Relaxed structures: Pm-3m HoHg(100) on Immm K2PtS2(001)

2 cells of HoHg(100) on 1 of K2PtS2(001), with [010] along [100]; the film is strained by −1.4% and −3.6% in the plane and +3.4% along its normal. The learned potential PET-MAD placed the film on the substrate, for up to three pairs of terminations. DFT then relaxed up to 6 Å on each side of the interface, with the rest of the substrate held and the rest of the film rigid, and the same atoms of each slab alone.

The interface (8 Hg, 8 Ho, 10 K, 5 Pt and 10 S atoms), relaxed in r2SCAN+rVV10:
41
Lattice="3.6101 0 0 0 7.0572 0 0 0 50.4" pbc="T T F"
K 1.807 3.534 6.795
Pt 1.801 0.002 8.313
S 3.606 1.531 8.318
S 3.606 5.529 8.321
K 1.799 3.529 10.207
K 0.001 0 11.202
S 1.805 1.993 13.022
Pt 0 3.529 13.022
S 1.805 5.064 13.022
K 0 0 14.813
K 1.805 3.529 15.884
Pt 1.805 0 17.676
S 0 1.536 17.676
S 0 5.522 17.676
K 1.805 3.529 19.467
K 0 0 20.538
S 1.805 1.993 22.329
Pt 0 3.529 22.329
S 1.805 5.064 22.329
K 0.001 7.054 24.137
K 1.809 3.528 25.1
S 0.006 1.532 27.068
S 0.005 5.495 27.094
Pt 1.811 7.042 27.129
K 1.812 3.504 28.28
Ho 0.002 7.04 29.616
Ho 0.018 3.51 31.003
Hg 1.821 1.428 31.899
Hg 1.821 5.595 31.894
Ho 3.567 3.509 34.142
Ho 0.013 7.037 34.052
Hg 1.79 1.744 35.95
Hg 1.79 5.273 35.95
Ho 3.595 3.509 37.842
Ho 3.595 7.037 37.842
Hg 1.795 1.751 39.791
Hg 1.795 5.279 39.791
Ho 3.596 3.504 41.71
Ho 3.596 7.033 41.71
Hg 1.791 1.74 43.469
Hg 1.791 5.268 43.469

The slab of Immm K2PtS2(001) alone (10 K, 5 Pt and 10 S atoms), relaxed in r2SCAN+rVV10:
25
Lattice="3.6101 0 0 0 7.0572 0 0 0 35.84" pbc="T T F"
K 1.807 3.534 7.047
Pt 1.801 0.002 8.565
S 3.606 1.531 8.57
S 3.606 5.529 8.574
K 1.799 3.529 10.459
K 0.001 0 11.454
S 1.805 1.993 13.274
Pt 0 3.529 13.274
S 1.805 5.064 13.274
K 0 0 15.065
K 1.805 3.529 16.137
Pt 1.805 0 17.928
S 0 1.536 17.928
S 0 5.522 17.928
K 1.805 3.529 19.719
K 0 0 20.791
S 1.805 1.993 22.582
Pt 0 3.529 22.582
S 1.805 5.064 22.582
K 0.003 7.054 24.402
K 1.815 3.527 25.4
S 0.008 1.522 27.273
S 0.008 5.521 27.281
Pt 1.813 7.049 27.288
K 1.815 3.52 28.793

The strained slab of Pm-3m HoHg(100) alone (8 Hg and 8 Ho atoms), relaxed in r2SCAN+rVV10:
16
Lattice="3.6101 0 0 0 7.0572 0 0 0 26.88" pbc="T T F"
Ho 3.588 3.514 7.032
Ho 3.584 7.044 7.033
Hg 1.781 1.752 8.767
Hg 1.781 5.279 8.764
Ho 3.584 3.516 10.727
Ho 3.588 7.044 10.727
Hg 1.781 1.752 12.551
Hg 1.781 5.28 12.551
Ho 3.586 3.516 14.442
Ho 3.586 7.044 14.442
Hg 1.786 1.758 16.392
Hg 1.786 5.286 16.392
Ho 3.587 3.511 18.311
Ho 3.587 7.04 18.311
Hg 1.782 1.747 20.07
Hg 1.782 5.275 20.07

The interface (8 Hg, 8 Ho, 10 K, 5 Pt and 10 S atoms), relaxed in r2SCAN+rVV10:
41
Lattice="3.6101 0 0 0 7.0572 0 0 0 50.4" pbc="T T F"
K 1.807 3.534 6.627
Pt 1.801 0.002 8.145
S 3.606 1.531 8.15
S 3.606 5.529 8.153
K 1.799 3.529 10.039
K 0.001 0 11.034
S 1.805 1.993 12.854
Pt 0 3.529 12.854
S 1.805 5.064 12.854
K 0 0 14.645
K 1.805 3.529 15.717
Pt 1.805 0 17.508
S 0 1.536 17.508
S 0 5.522 17.508
K 1.805 3.529 19.299
K 0 0 20.37
S 1.805 1.993 22.161
Pt 0 3.529 22.161
S 1.805 5.064 22.161
K 0.001 7.047 23.984
K 1.806 3.555 24.984
S 0.001 1.507 26.738
Pt 1.806 7.051 26.861
S 0.001 5.55 27.004
K 1.806 3.439 28.269
Hg 3.608 5.581 30.341
Hg 3.608 1.598 30.537
Ho 1.803 3.575 32.139
Ho 1.803 7.047 32.407
Hg 3.607 1.872 34.149
Hg 3.608 5.212 34.169
Ho 1.802 0.011 36.056
Ho 1.802 3.54 36.056
Hg 3.607 1.776 37.947
Hg 3.607 5.304 37.947
Ho 1.804 0.008 39.859
Ho 1.804 3.536 39.859
Hg 3.609 1.777 41.875
Hg 3.609 5.306 41.875
Ho 1.804 0.005 43.694
Ho 1.804 3.534 43.694

The strained slab of Pm-3m HoHg(100) alone (8 Hg and 8 Ho atoms), relaxed in r2SCAN+rVV10:
16
Lattice="3.6101 0 0 0 7.0572 0 0 0 26.88" pbc="T T F"
Hg 3.602 1.783 6.888
Hg 3.602 5.319 6.887
Ho 1.797 0.022 8.664
Ho 1.798 3.551 8.658
Hg 3.602 1.79 10.555
Hg 3.601 5.314 10.555
Ho 1.796 0.023 12.44
Ho 1.796 3.552 12.44
Hg 3.602 1.787 14.332
Hg 3.602 5.316 14.332
Ho 1.798 0.019 16.244
Ho 1.798 3.548 16.244
Hg 3.603 1.789 18.26
Hg 3.603 5.318 18.26
Ho 1.798 0.017 20.079
Ho 1.798 3.546 20.079
